Relaxed structures from a DFT study of these cases:
- bis(ethylbenzene)molybdenum adsorbed on a full inhibitor layer of pyridine (bound by pyridine → C5H4N* + ½ H2; 4.7 per nm²) on bare W(110)
- the reaction Mo(PhEt)2 → C16H19Mo* + H* (by C-H scission; Mo(PhEt)2 = bis(ethylbenzene)molybdenum) at a full inhibitor layer of pyridine (bound by pyridine → C5H4N* + ½ H2; 4.7 per nm²) on bare W(110)
- the reaction [C5H4N]* + Mo(PhEt)2 → [C5H4N]Mo(PhEt)* + PhEt (Mo(PhEt)2 = bis(ethylbenzene)molybdenum) at a full inhibitor layer of pyridine (bound by pyridine → C5H4N* + ½ H2; 4.7 per nm²) on bare W(110)
- bis(ethylbenzene)molybdenum adsorbed on a full inhibitor layer of pyridine (bound by pyridine → C5H4N* + ½ H2; 4.7 per nm²), less one molecule per cell, on bare W(110)
- the reaction Mo(PhEt)2 → C16H19Mo* + H* (by C-H scission; Mo(PhEt)2 = bis(ethylbenzene)molybdenum) at a full inhibitor layer of pyridine (bound by pyridine → C5H4N* + ½ H2; 4.7 per nm²), less one molecule per cell, on bare W(110)
- the reaction [C5H4N]* + Mo(PhEt)2 → [C5H4N]Mo(PhEt)* + PhEt (Mo(PhEt)2 = bis(ethylbenzene)molybdenum) at a full inhibitor layer of pyridine (bound by pyridine → C5H4N* + ½ H2; 4.7 per nm²), less one molecule per cell, on bare W(110)

They can include metastable forms and reference structures, such as a clean host or a free molecule. Learned potentials proposed many of the starting structures, and made any amorphous part.

A slab (C51H48MoN7W84), relaxed in r2SCAN+rVV10 with the first 42 atoms held:
191
Lattice="12.9382 0 0 -5.9863 11.47 0 0 0 32.5" pbc="T T F"
W 3.862 0.273 6
W 11.586 0.819 6
W 6.373 1.365 6
W 1.159 1.912 6
W 8.883 2.458 6
W 3.669 3.004 6
W -1.545 3.55 6
W 6.179 4.096 6
W 0.965 4.643 6
W 8.69 5.189 6
W 3.476 5.735 6
W -1.738 6.281 6
W 5.986 6.827 6
W 0.772 7.374 6
W 8.497 7.92 6
W 3.283 8.466 6
W -1.931 9.012 6
W 5.793 9.558 6
W 0.579 10.104 6
W -4.635 10.651 6
W 3.09 11.197 6
W 0 0 8.235
W 7.724 0.546 8.235
W 2.51 1.092 8.235
W 10.235 1.639 8.235
W 5.021 2.185 8.235
W -0.193 2.731 8.235
W 7.531 3.277 8.235
W 2.317 3.823 8.235
W 10.042 4.37 8.235
W 4.828 4.916 8.235
W -0.386 5.462 8.235
W 7.338 6.008 8.235
W 2.124 6.554 8.235
W -3.09 7.101 8.235
W 4.635 7.647 8.235
W -0.579 8.193 8.235
W 7.145 8.739 8.235
W 1.931 9.285 8.235
W -3.283 9.832 8.235
W 4.441 10.378 8.235
W -0.772 10.924 8.235
W 3.272 8.477 10.448
W 5.801 9.547 10.438
W -4.63 10.625 10.447
W 3.857 0.271 10.48
W 11.577 0.814 10.486
W 6.367 1.362 10.488
W 1.162 1.898 10.471
W 8.871 2.454 10.475
W 3.687 3.037 10.472
W -1.543 3.543 10.483
W 6.204 4.102 10.482
W 0.977 4.625 10.451
W 8.709 5.188 10.464
W 3.477 5.75 10.495
W -1.738 6.279 10.473
W 5.995 6.825 10.489
W 0.769 7.382 10.47
W 8.5 7.925 10.469
W -1.912 9.006 10.468
W 0.572 10.112 10.478
W 3.098 11.189 10.459
W 2.501 1.091 12.581
W 2.287 3.784 12.635
W -0.37 5.452 12.611
W 6.92 11.461 12.641
W 7.816 0.528 12.688
W 10.258 1.675 12.694
W 5.048 2.179 12.659
W -0.191 2.788 12.682
W 7.543 3.268 12.657
W 9.974 4.389 12.669
W 4.841 4.892 12.747
W 7.273 6.007 12.703
W 2.142 6.567 12.672
W -3.125 7.121 12.655
W 4.645 7.703 12.652
W -0.588 8.218 12.659
W 7.125 8.747 12.689
W 1.883 9.261 12.679
W -3.261 9.861 12.722
W 4.455 10.381 12.666
W -0.832 10.899 12.687
C -1.35 6.56 14.188
N 5.531 0.838 14.344
C 6.787 1.567 14.288
N -2.581 5.803 14.33
C -0.249 1.158 14.426
C 3.489 4.519 14.423
N 11.521 1.945 14.456
N 2.354 5.333 14.459
C 6.037 6.034 14.543
N 4.991 6.96 14.594
C 2.393 10.244 14.55
N 7.638 9.135 14.745
C -3.959 9.439 14.715
N 3.745 10.551 14.678
H -0.033 7.942 15.226
C -0.949 7.358 15.322
H 3.906 0.229 15.484
C 7.275 2.081 15.537
H 8.239 2.578 15.519
H 4.642 3.099 15.515
H 10.343 3.303 15.503
C 3.747 3.698 15.545
H 0.642 5.895 15.508
H 1.447 0.522 15.587
C 4.87 0.714 15.556
C 0.535 1.108 15.616
C 11.206 2.657 15.592
H 8.888 5.113 15.614
C 1.526 5.28 15.557
C 9.753 5.757 15.571
H 0.558 10.032 15.636
H 7.098 4.6 15.724
C 4.319 7.201 15.749
H 3.469 7.87 15.664
C 1.618 10.24 15.725
C 6.375 5.401 15.759
H 5.897 8.867 15.8
C 6.948 9.088 15.889
C 4.28 10.862 15.872
H 5.33 11.121 15.876
C -3.322 9.622 15.954
H -2.256 9.8 15.964
C -1.602 7.296 16.518
C 5.395 1.153 16.729
C 6.633 1.859 16.723
C 2.951 3.703 16.661
C 1.808 4.518 16.654
C -2.728 6.437 16.653
C 0.121 1.705 16.778
C -1.037 2.517 16.756
C 4.707 6.64 16.942
C 5.776 5.734 16.954
C 2.178 10.505 16.962
C 3.534 10.836 17.032
C 7.537 9.328 17.116
C -4.035 9.598 17.142
H -1.251 7.878 17.365
H 3.197 3.09 17.52
H 1.132 4.55 17.497
H 4.84 0.994 17.646
H -1.369 3.057 17.635
H -3.256 6.341 17.594
H 1.32 7.883 17.592
H 0.694 1.589 17.691
H 7.074 2.199 17.654
H 4.153 6.871 17.843
H 6.077 5.248 17.876
H 1.571 10.462 17.859
H 6.936 9.303 18.016
H 4.011 11.09 17.972
H -3.536 9.795 18.083
H -0.237 6.17 18.531
C 1.443 7.539 18.614
H -1.516 9.922 18.818
H 3.148 8.818 19.017
C 0.566 6.563 19.146
H -2.917 7.908 19.214
C 2.483 8.062 19.419
H 0.479 3.505 19.557
H 0.414 11.308 19.564
C -1.128 9.8 19.824
C -0.023 10.584 20.243
C -2.931 8.059 20.296
H -4.313 9.74 20.257
H 7.837 8.162 20.383
H -1.175 5.118 20.55
C 0.712 6.095 20.476
Mo 0.505 8.379 20.522
C 0.374 3.616 20.638
C -4.236 8.746 20.704
C -1.722 8.852 20.703
H -2.881 7.068 20.756
C 2.638 7.612 20.752
H -0.286 2.824 20.997
C -0.18 5 20.988
H 1.36 3.467 21.083
C 1.755 6.633 21.276
H 3.422 8.023 21.376
C 0.51 10.423 21.544
H -4.288 8.869 21.788
H 1.365 11.009 21.857
C -1.18 8.708 22.008
H -0.293 5.095 22.071
H 1.863 6.301 22.303
C -0.067 9.478 22.428
H -1.618 7.98 22.683
H 0.342 9.344 23.421

A slab (C51H48MoN7W84), relaxed in r2SCAN+rVV10 with the first 42 atoms held:
191
Lattice="12.9382 0 0 -5.9863 11.47 0 0 0 32.5" pbc="T T F"
W 3.862 0.273 6
W 11.586 0.819 6
W 6.373 1.365 6
W 1.159 1.912 6
W 8.883 2.458 6
W 3.669 3.004 6
W -1.545 3.55 6
W 6.179 4.096 6
W 0.965 4.643 6
W 8.69 5.189 6
W 3.476 5.735 6
W -1.738 6.281 6
W 5.986 6.827 6
W 0.772 7.374 6
W 8.497 7.92 6
W 3.283 8.466 6
W -1.931 9.012 6
W 5.793 9.558 6
W 0.579 10.104 6
W -4.635 10.651 6
W 3.09 11.197 6
W 0 0 8.235
W 7.724 0.546 8.235
W 2.51 1.092 8.235
W 10.235 1.639 8.235
W 5.021 2.185 8.235
W -0.193 2.731 8.235
W 7.531 3.277 8.235
W 2.317 3.823 8.235
W 10.042 4.37 8.235
W 4.828 4.916 8.235
W -0.386 5.462 8.235
W 7.338 6.008 8.235
W 2.124 6.554 8.235
W -3.09 7.101 8.235
W 4.635 7.647 8.235
W -0.579 8.193 8.235
W 7.145 8.739 8.235
W 1.931 9.285 8.235
W -3.283 9.832 8.235
W 4.441 10.378 8.235
W -0.772 10.924 8.235
W 0.978 4.624 10.449
W 3.272 8.477 10.448
W 5.801 9.547 10.439
W -4.63 10.625 10.447
W 3.857 0.271 10.48
W 11.577 0.814 10.486
W 6.367 1.362 10.488
W 1.162 1.897 10.471
W 8.871 2.454 10.476
W 3.688 3.036 10.472
W -1.543 3.543 10.483
W 6.205 4.102 10.481
W 8.709 5.188 10.465
W 3.477 5.75 10.495
W -1.739 6.279 10.472
W 5.996 6.826 10.489
W 0.77 7.381 10.471
W 8.5 7.925 10.47
W -1.912 9.006 10.469
W 0.571 10.112 10.478
W 3.098 11.189 10.459
W 2.5 1.091 12.581
W 2.285 3.783 12.633
W -0.372 5.449 12.606
W 6.918 11.461 12.641
W 7.816 0.527 12.687
W 10.256 1.675 12.693
W 5.048 2.179 12.659
W -0.193 2.787 12.683
W 7.542 3.269 12.657
W 9.973 4.391 12.672
W 4.844 4.895 12.743
W 7.272 6.009 12.705
W 2.141 6.564 12.672
W -3.124 7.121 12.655
W 4.644 7.704 12.651
W -0.588 8.218 12.66
W 7.125 8.747 12.69
W 1.882 9.26 12.678
W -3.261 9.86 12.724
W 4.453 10.381 12.668
W -0.832 10.9 12.689
C -1.344 6.552 14.183
N 5.535 0.839 14.346
C 6.791 1.569 14.286
N -2.583 5.811 14.337
C -0.256 1.155 14.427
C 3.504 4.512 14.416
N 11.516 1.945 14.457
N 2.354 5.305 14.452
C 6.035 6.041 14.546
N 4.985 6.963 14.593
C 2.385 10.237 14.553
N 7.639 9.134 14.747
C -3.958 9.438 14.718
N 3.736 10.547 14.682
H 0.007 7.91 15.208
C -0.923 7.35 15.308
H 3.912 0.239 15.494
C 7.284 2.087 15.531
H 8.248 2.583 15.508
H 4.693 3.123 15.509
H 10.342 3.307 15.503
C 3.78 3.694 15.538
C 1.514 5.214 15.542
H 0.613 5.804 15.489
H 1.435 0.511 15.591
C 4.878 0.722 15.561
C 0.523 1.098 15.619
C 11.201 2.656 15.594
H 8.885 5.148 15.635
C 9.758 5.781 15.581
H 0.548 10.019 15.632
H 7.101 4.617 15.735
C 4.31 7.205 15.746
H 3.458 7.871 15.655
C 1.608 10.228 15.726
C 6.375 5.416 15.765
H 5.897 8.865 15.801
C 6.948 9.09 15.89
C 4.269 10.853 15.879
H 5.318 11.115 15.887
C -3.324 9.63 15.958
H -2.258 9.807 15.967
C -1.569 7.305 16.51
C 2.978 3.671 16.647
C 1.809 4.45 16.632
C 5.406 1.166 16.73
C 6.645 1.87 16.72
C -2.707 6.463 16.656
C 0.105 1.687 16.783
C -1.049 2.505 16.761
C 4.699 6.653 16.942
C 5.774 5.753 16.958
C 2.165 10.487 16.965
C 3.52 10.82 17.039
C 7.534 9.343 17.115
C -4.04 9.618 17.145
H -1.194 7.871 17.355
H 3.234 3.061 17.506
H 1.124 4.447 17.467
H 4.853 1.016 17.649
H 7.088 2.212 17.649
H -1.382 3.042 17.641
H -3.229 6.383 17.602
H 1.417 7.75 17.551
H 0.674 1.563 17.698
H 4.146 6.889 17.842
H 6.077 5.275 17.883
H 1.555 10.441 17.861
H 6.928 9.325 18.013
H 3.996 11.069 17.98
H -3.545 9.834 18.085
H -1.127 10.093 18.328
H -0.157 6.007 18.391
C 1.456 7.439 18.59
C 0.573 6.442 19.066
H 3.041 8.823 19.123
H -2.574 8.289 19.303
C -1.058 9.845 19.383
C 2.377 8.044 19.48
H 0.558 3.406 19.554
H 0.505 11.3 19.789
C -1.876 8.828 19.936
C -0.129 10.526 20.209
H -1.244 4.969 20.35
C 0.603 6.022 20.421
Mo 0.284 8.287 20.356
C 0.351 3.537 20.619
C 2.421 7.636 20.836
H -0.305 2.725 20.938
C -0.287 4.904 20.879
H -2.89 6.669 21.141
H 1.299 3.442 21.153
C 1.539 6.629 21.299
C -1.779 8.477 21.308
H 3.117 8.103 21.522
H 8.403 8.534 21.508
C -0.025 10.189 21.58
H -0.504 5.02 21.945
C -2.699 7.443 21.89
C -0.845 9.171 22.123
H 0.692 10.701 22.211
H 1.564 6.328 22.341
C -4.024 8.056 22.346
H -2.204 6.952 22.733
H 8.249 7.298 22.762
H -3.856 8.818 23.11
H -0.752 8.903 23.17

A slab (C51H48MoN7W84), relaxed in r2SCAN+rVV10 with the first 42 atoms held:
191
Lattice="12.9382 0 0 -5.9863 11.47 0 0 0 32.5" pbc="T T F"
W 3.862 0.273 6
W 11.586 0.819 6
W 6.373 1.365 6
W 1.159 1.912 6
W 8.883 2.458 6
W 3.669 3.004 6
W -1.545 3.55 6
W 6.179 4.096 6
W 0.965 4.643 6
W 8.69 5.189 6
W 3.476 5.735 6
W -1.738 6.281 6
W 5.986 6.827 6
W 0.772 7.374 6
W 8.497 7.92 6
W 3.283 8.466 6
W -1.931 9.012 6
W 5.793 9.558 6
W 0.579 10.104 6
W -4.635 10.651 6
W 3.09 11.197 6
W 0 0 8.235
W 7.724 0.546 8.235
W 2.51 1.092 8.235
W 10.235 1.639 8.235
W 5.021 2.185 8.235
W -0.193 2.731 8.235
W 7.531 3.277 8.235
W 2.317 3.823 8.235
W 10.042 4.37 8.235
W 4.828 4.916 8.235
W -0.386 5.462 8.235
W 7.338 6.008 8.235
W 2.124 6.554 8.235
W -3.09 7.101 8.235
W 4.635 7.647 8.235
W -0.579 8.193 8.235
W 7.145 8.739 8.235
W 1.931 9.285 8.235
W -3.283 9.832 8.235
W 4.441 10.378 8.235
W -0.772 10.924 8.235
W 3.273 8.47 10.448
W 5.787 9.555 10.433
W 3.87 0.272 10.485
W 11.59 0.818 10.474
W 6.361 1.357 10.483
W 1.179 1.914 10.451
W 8.875 2.455 10.461
W 3.666 3.004 10.505
W -1.555 3.545 10.471
W 6.198 4.101 10.472
W 0.962 4.623 10.466
W 8.714 5.195 10.454
W 3.473 5.737 10.493
W -1.737 6.283 10.478
W 5.998 6.83 10.477
W 0.767 7.38 10.465
W 8.498 7.928 10.471
W -1.925 9.015 10.474
W 0.574 10.104 10.46
W -4.63 10.667 10.493
W 3.101 11.188 10.467
W 7.785 0.536 12.628
W 5.033 2.181 12.648
W 7.543 3.286 12.617
W 2.249 3.787 12.648
W 9.989 4.387 12.621
W -0.378 5.453 12.611
W 4.656 7.666 12.635
W -0.572 8.187 12.643
W 6.937 11.461 12.59
W 10.24 1.649 12.726
W -0.233 2.75 12.692
W 4.862 4.904 12.727
W 7.294 6.005 12.676
W 2.156 6.545 12.677
W -3.136 7.145 12.727
W 7.138 8.747 12.659
W 1.896 9.251 12.679
W -3.229 9.85 12.679
W 4.476 10.368 12.67
W -0.772 10.902 12.709
W 2.41 1.104 12.881
H -2.456 11.12 13.782
C 6.828 1.71 14.186
C -1.257 6.71 14.226
N -2.342 5.742 14.291
N 5.701 0.814 14.356
C 3.577 4.464 14.4
N 2.459 5.301 14.47
C 6.149 6.055 14.542
N 5.025 6.888 14.563
C -3.787 8.968 14.574
C 2.505 9.952 14.629
C -1.175 2.45 14.661
N 7.791 8.777 14.696
N 3.87 10.163 14.719
N 10.612 1.704 14.786
C 2.156 1.353 15.11
H 1.741 2.355 15.243
H 8.127 3.085 15.185
C 7.279 2.423 15.335
H 3.211 1.46 15.401
H 0.086 7.866 15.44
H 4.853 3.159 15.502
H 9.341 4.629 15.505
C 10.116 5.381 15.536
C -0.751 7.176 15.484
C 3.978 3.785 15.57
H 0.89 5.984 15.634
H 3.436 7.7 15.611
C 5.284 0.558 15.652
C 1.777 5.378 15.654
C 4.344 7.119 15.716
C -3.027 8.94 15.749
H -1.97 9.141 15.663
H -1.449 11.251 15.739
C -0.754 3.117 15.82
H 0.112 3.76 15.771
H 7.457 4.934 15.809
C 6.586 5.566 15.793
H 0.7 9.872 15.781
C 1.779 9.946 15.835
H 9.071 0.931 15.898
C 9.96 1.541 15.936
H 6.16 8.465 15.898
C 7.229 8.575 15.886
C 4.489 10.264 15.901
H 5.551 10.48 15.866
H -4.318 10.882 15.985
H 0.393 0.612 16.135
C 1.477 0.461 16.177
C 6.783 2.197 16.585
C 5.793 1.197 16.74
C -2.327 5.855 16.706
C -1.24 6.761 16.688
C 3.343 3.951 16.77
C 2.195 4.763 16.798
C 4.8 6.674 16.931
C -1.442 2.981 17.019
C 5.965 5.899 16.977
C 7.969 8.484 17.049
C -3.599 8.666 16.981
C 10.374 2.168 17.096
C 2.422 9.98 17.065
C 3.809 10.116 17.1
H 7.181 2.721 17.446
C 1.983 0.807 17.569
H -2.759 5.504 17.635
H -0.804 7.126 17.611
H -2.456 10.77 17.629
H 5.429 0.931 17.719
H 3.705 3.454 17.661
H 1.622 4.908 17.708
H 4.242 6.919 17.826
H 0.546 2.365 17.919
H -1.11 3.531 17.894
H 6.358 5.547 17.925
H -2.992 8.619 17.878
H 9.813 2.035 18.011
H 7.46 8.259 17.974
H 1.852 9.914 17.986
H 4.352 10.156 18.033
C 3.098 0.147 18.144
C 1.422 1.876 18.312
H 11.041 0.472 18.985
H 6.254 9.724 19.062
C 3.703 0.602 19.349
C 2.021 2.361 19.504
H 4.575 0.092 19.745
Mo 1.556 0.179 19.848
H 8.331 8.569 19.869
C 6.813 10.13 19.898
C 3.187 1.742 20.012
H 1.586 3.207 20.026
C 11.073 0.506 20.075
H 8.914 0.322 20.265
H 11.1 1.566 20.35
C 7.987 9.476 20.352
H 3.796 10.258 20.394
C 6.352 11.316 20.535
C 3.833 11.319 20.653
H 3.643 2.097 20.929
C -4.206 10.019 21.421
C 0.15 0.374 21.613
H -3.289 9.539 21.743
H 3.817 11.392 21.743
C -4.637 11.218 22.044
H -0.178 1.294 22.087
H 1.928 0.181 22.851

A slab (C51H48MoN7W84), relaxed in r2SCAN+rVV10 with the first 42 atoms held:
191
Lattice="12.9382 0 0 -5.9863 11.47 0 0 0 32.5" pbc="T T F"
W 3.862 0.273 6
W 11.586 0.819 6
W 6.373 1.365 6
W 1.159 1.912 6
W 8.883 2.458 6
W 3.669 3.004 6
W -1.545 3.55 6
W 6.179 4.096 6
W 0.965 4.643 6
W 8.69 5.189 6
W 3.476 5.735 6
W -1.738 6.281 6
W 5.986 6.827 6
W 0.772 7.374 6
W 8.497 7.92 6
W 3.283 8.466 6
W -1.931 9.012 6
W 5.793 9.558 6
W 0.579 10.104 6
W -4.635 10.651 6
W 3.09 11.197 6
W 0 0 8.235
W 7.724 0.546 8.235
W 2.51 1.092 8.235
W 10.235 1.639 8.235
W 5.021 2.185 8.235
W -0.193 2.731 8.235
W 7.531 3.277 8.235
W 2.317 3.823 8.235
W 10.042 4.37 8.235
W 4.828 4.916 8.235
W -0.386 5.462 8.235
W 7.338 6.008 8.235
W 2.124 6.554 8.235
W -3.09 7.101 8.235
W 4.635 7.647 8.235
W -0.579 8.193 8.235
W 7.145 8.739 8.235
W 1.931 9.285 8.235
W -3.283 9.832 8.235
W 4.441 10.378 8.235
W -0.772 10.924 8.235
W 0.969 4.621 10.441
W 3.276 8.478 10.445
W 5.8 9.569 10.45
W 3.86 0.267 10.468
W 11.601 0.821 10.505
W 6.362 1.358 10.474
W 1.172 1.906 10.467
W 8.88 2.456 10.482
W 3.677 3.023 10.468
W -1.546 3.536 10.502
W 6.202 4.1 10.479
W 8.71 5.184 10.46
W 3.473 5.746 10.485
W -1.745 6.271 10.47
W 5.998 6.828 10.487
W 0.768 7.38 10.456
W 8.496 7.928 10.463
W -1.919 9.01 10.465
W 0.575 10.107 10.458
W -4.643 10.649 10.49
W 3.11 11.194 10.469
W 7.774 0.531 12.641
W 2.464 1.108 12.645
W 5.007 2.158 12.636
W 7.521 3.273 12.633
W 2.26 3.823 12.602
W -0.366 5.462 12.591
W 4.652 7.676 12.627
W 1.884 9.266 12.649
W 10.228 1.648 12.745
W 9.961 4.387 12.703
W 4.838 4.898 12.731
W 7.277 5.991 12.698
W 2.143 6.579 12.657
W -3.121 7.1 12.655
W -0.571 8.191 12.65
W 7.159 8.733 12.684
W -3.257 9.825 12.722
W 4.507 10.395 12.678
W -0.808 10.91 12.676
W -5.953 11.468 12.703
W -0.241 2.746 12.783
H -1.519 9.615 13.801
C 6.759 1.648 14.215
C -1.326 6.534 14.209
N 5.581 0.816 14.332
N -2.6 5.851 14.349
C 3.484 4.461 14.374
N 2.381 5.324 14.431
C 6.042 5.979 14.537
N 4.948 6.855 14.537
C 1.047 1.195 14.646
C 11.299 2.707 14.575
C 2.428 10.043 14.573
H 2.188 1.216 14.701
C -3.892 9.193 14.684
N 3.805 10.146 14.697
N 10.402 1.681 14.815
H 0.827 2.277 14.797
N 7.73 8.798 14.751
H 8.05 2.967 15.306
H 0.077 7.794 15.288
C 7.189 2.313 15.402
C -0.847 7.228 15.379
H 4.607 3.008 15.452
C 3.748 3.656 15.504
H -0.722 4.405 15.512
H 0.771 6.006 15.544
H 3.331 7.676 15.536
C 5.029 0.617 15.583
H 8.821 5.243 15.608
C 1.616 5.343 15.568
C 9.741 5.803 15.588
H -1.829 11.449 15.578
C -1.393 3.571 15.65
C 4.217 7.069 15.666
H 0.584 10.02 15.666
H 7.145 4.661 15.809
C 6.364 5.4 15.784
C 1.663 10.025 15.756
H 6.118 8.202 15.869
C 7.15 8.487 15.911
C -3.198 9.281 15.899
H -2.155 9.563 15.879
C 4.392 10.118 15.902
H 5.467 10.221 15.91
H -5.198 10.903 15.907
C 0.597 0.499 15.979
H 9.046 0.72 16.015
C 9.795 1.493 15.98
H 12.454 0.636 16.058
C 6.635 2.07 16.624
C -1.443 7.089 16.598
C 5.546 1.165 16.712
C 3.019 3.743 16.657
C 1.916 4.616 16.679
C -2.649 6.346 16.703
C 10.935 3.37 16.882
C 4.596 6.569 16.885
C 5.712 5.724 16.953
C 2.27 9.938 17
C 10.06 2.309 17.069
C 7.818 8.548 17.115
C -3.797 8.961 17.106
C 3.665 9.959 17.069
C 1.213 1.014 17.287
H -3.019 11.226 17.292
H 7.032 2.545 17.514
H 3.287 3.157 17.524
H -1.011 7.564 17.472
H 1.29 4.721 17.556
H -3.159 6.226 17.649
H 5.09 0.94 17.663
H -0.423 2.332 17.724
H -1.778 4.048 17.697
C 2.442 0.541 17.811
H 4.004 6.806 17.76
H 6.02 5.286 17.896
H 1.673 9.859 17.903
H 9.567 2.128 18.015
H 7.3 8.255 18.015
H -3.233 9.028 18.031
H 4.185 9.879 18.012
C 0.543 2 18.054
H 10.384 0.26 19.003
C 3.015 1.085 18.994
H 5.902 9.594 19.109
C 1.119 2.593 19.208
H 3.955 0.697 19.371
Mo 0.98 0.387 19.61
C 2.376 2.149 19.677
H 0.584 3.374 19.739
H 8.152 8.777 19.832
C 6.45 10.133 19.873
C 10.486 0.285 20.09
C 7.728 9.668 20.277
H 10.37 1.33 20.39
H 3.489 9.859 20.419
H 2.412 11.26 20.439
C 5.878 11.292 20.466
H 2.818 2.579 20.567
C 3.402 10.903 20.73
C -4.473 10.371 21.253
C 12.611 0.513 21.452
H -3.485 10.031 21.539
C 0.967 0.073 21.834
H 3.47 10.929 21.819
H -0.739 1.415 21.892
H 1.536 0.634 22.567

A slab (C46H44MoN6W84), relaxed in r2SCAN+rVV10 with the first 42 atoms held:
181
Lattice="12.9382 0 0 -5.9863 11.47 0 0 0 30" pbc="T T F"
W 3.862 0.273 6
W 11.586 0.819 6
W 6.373 1.365 6
W 1.159 1.912 6
W 8.883 2.458 6
W 3.669 3.004 6
W -1.545 3.55 6
W 6.179 4.096 6
W 0.965 4.643 6
W 8.69 5.189 6
W 3.476 5.735 6
W -1.738 6.281 6
W 5.986 6.827 6
W 0.772 7.374 6
W 8.497 7.92 6
W 3.283 8.466 6
W -1.931 9.012 6
W 5.793 9.558 6
W 0.579 10.104 6
W -4.635 10.651 6
W 3.09 11.197 6
W 0 0 8.235
W 7.724 0.546 8.235
W 2.51 1.092 8.235
W 10.235 1.639 8.235
W 5.021 2.185 8.235
W -0.193 2.731 8.235
W 7.531 3.277 8.235
W 2.317 3.823 8.235
W 10.042 4.37 8.235
W 4.828 4.916 8.235
W -0.386 5.462 8.235
W 7.338 6.008 8.235
W 2.124 6.554 8.235
W -3.09 7.101 8.235
W 4.635 7.647 8.235
W -0.579 8.193 8.235
W 7.145 8.739 8.235
W 1.931 9.285 8.235
W -3.283 9.832 8.235
W 4.441 10.378 8.235
W -0.772 10.924 8.235
W 3.665 3.029 10.447
W 0.974 4.631 10.442
W 3.123 11.173 10.434
W 3.87 0.288 10.496
W 11.585 0.804 10.486
W 6.398 1.362 10.497
W 1.157 1.9 10.472
W 8.882 2.446 10.463
W -1.547 3.549 10.481
W 6.182 4.059 10.47
W 8.681 5.182 10.489
W 3.474 5.737 10.469
W -1.747 6.286 10.464
W 5.992 6.822 10.489
W 0.762 7.394 10.46
W 8.503 7.94 10.472
W 3.298 8.463 10.479
W -1.906 9.017 10.474
W 5.81 9.541 10.459
W 0.577 10.11 10.478
W -4.624 10.628 10.458
W 7.847 0.514 12.636
W 2.478 1.128 12.621
W 2.241 3.851 12.634
W -0.39 5.469 12.617
W 7.304 6.018 12.623
W 2.117 6.596 12.635
W -3.097 7.125 12.647
W 6.921 11.458 12.648
W 10.259 1.649 12.659
W 4.868 2.248 12.711
W -0.194 2.802 12.676
W 9.975 4.397 12.673
W 4.875 4.925 12.704
W 4.638 7.648 12.653
W -0.575 8.213 12.663
W 7.104 8.698 12.735
W 1.9 9.267 12.701
W -3.243 9.881 12.713
W 4.448 10.371 12.698
W -0.827 10.932 12.709
W 7.548 3.312 12.772
C 6.894 1.479 14.216
C 3.781 5.992 14.239
N 5.581 0.941 14.322
N 2.539 5.24 14.319
N -2.647 5.806 14.342
C -1.347 6.438 14.253
C -0.263 1.172 14.419
N 11.505 1.965 14.435
C 2.456 10.09 14.631
C -3.944 9.508 14.703
C 4.59 1.832 14.81
C 4.956 3.254 14.848
N 7.673 9.143 14.781
N 3.78 10.458 14.755
C 7.309 2.65 14.967
C 6.337 3.642 15.142
H 3.727 1.414 15.318
H 4.186 3.881 15.276
H 8.286 2.695 15.428
H 10.341 3.368 15.447
C 4.163 6.725 15.416
C -0.894 7.164 15.408
H 5.132 7.213 15.389
H 0.103 7.594 15.372
C 11.216 2.735 15.543
H 0.92 4.642 15.485
C 1.81 5.262 15.497
H 8.616 5.39 15.506
C 9.575 5.898 15.525
H 1.448 0.584 15.587
C 0.548 1.191 15.597
H 6.514 4.546 15.714
H 0.623 9.832 15.709
C 1.675 10.082 15.802
H 5.984 8.827 15.917
C -3.261 9.761 15.908
H -2.212 10.025 15.852
C 4.307 10.814 15.935
H 5.345 11.12 15.927
C 7.036 9.078 15.958
C 3.394 6.748 16.544
C 2.189 5.992 16.58
C -2.889 6.551 16.62
C -1.628 7.204 16.561
C 0.181 1.876 16.725
C -0.985 2.68 16.687
C 2.225 10.399 17.032
C -3.915 9.692 17.125
C 3.565 10.786 17.101
H 5.932 1.956 17.205
H 6.281 6.146 17.187
C 7.67 9.351 17.155
H -0.65 11.027 17.301
H 3.714 7.304 17.417
H -1.244 7.718 17.436
H -1.287 3.278 17.537
H 1.56 5.976 17.462
H 9.441 6.589 17.514
H 0.788 1.83 17.622
H 3.968 3.469 17.596
H 7.959 4.322 17.609
H 3.911 0.524 17.676
H 1.616 10.367 17.929
C 4.908 0.249 18.028
H -3.383 9.9 18.047
H 4.03 11.076 18.036
H 7.117 9.292 18.083
C 5.783 1.492 18.182
C 6.664 5.974 18.186
C 7.612 4.947 18.427
H 6.775 1.214 18.551
C 4.204 3.424 18.655
H -2.187 4.842 19.003
H -1.195 11.198 18.982
C 5.159 2.481 19.122
H 5.453 7.535 19.084
H 9.123 2.914 19.184
H 2.858 5.041 19.178
C 6.194 6.764 19.262
C 3.572 4.32 19.554
C 8.11 4.705 19.734
Mo 5.826 4.572 19.769
C 10.574 4.325 19.949
C 9.185 3.681 19.962
H -1.58 3.578 20.086
C 5.463 2.453 20.509
C 6.665 6.522 20.575
H -2.274 5.063 20.75
C 7.623 5.5 20.805
H 6.2 1.745 20.873
H 9.018 3.18 20.921
C 3.883 4.279 20.935
C 4.834 3.346 21.413
H 6.287 7.108 21.405
H 3.411 4.973 21.619
H 7.976 5.307 21.813
H 5.086 3.318 22.466
